Relaxed crystal structures

AlSi2P (I-42d), relaxed in HSE06:
{"group": "I-42d", "cell": {"a": 5.533, "c": 10.781}, "sites": [["Si", "8d", 0.2721, 0.25, 0.125], ["Al", "4a", 0, 0, 0], ["P", "4b", 0, 0, 0.5]]}

AgCuCdSiTe4 (I-4), relaxed in HSE06:
{"group": "I-4", "cell": {"a": 6.324, "c": 11.977}, "sites": [["Cd", "2a", 0, 0, 0], ["Cu", "2b", 0, 0, 0.5], ["Ag", "2c", 0, 0.5, 0.25], ["Si", "2d", 0, 0.5, 0.75], ["Te", "8g", 0.2149, 0.2542, 0.6274]]}
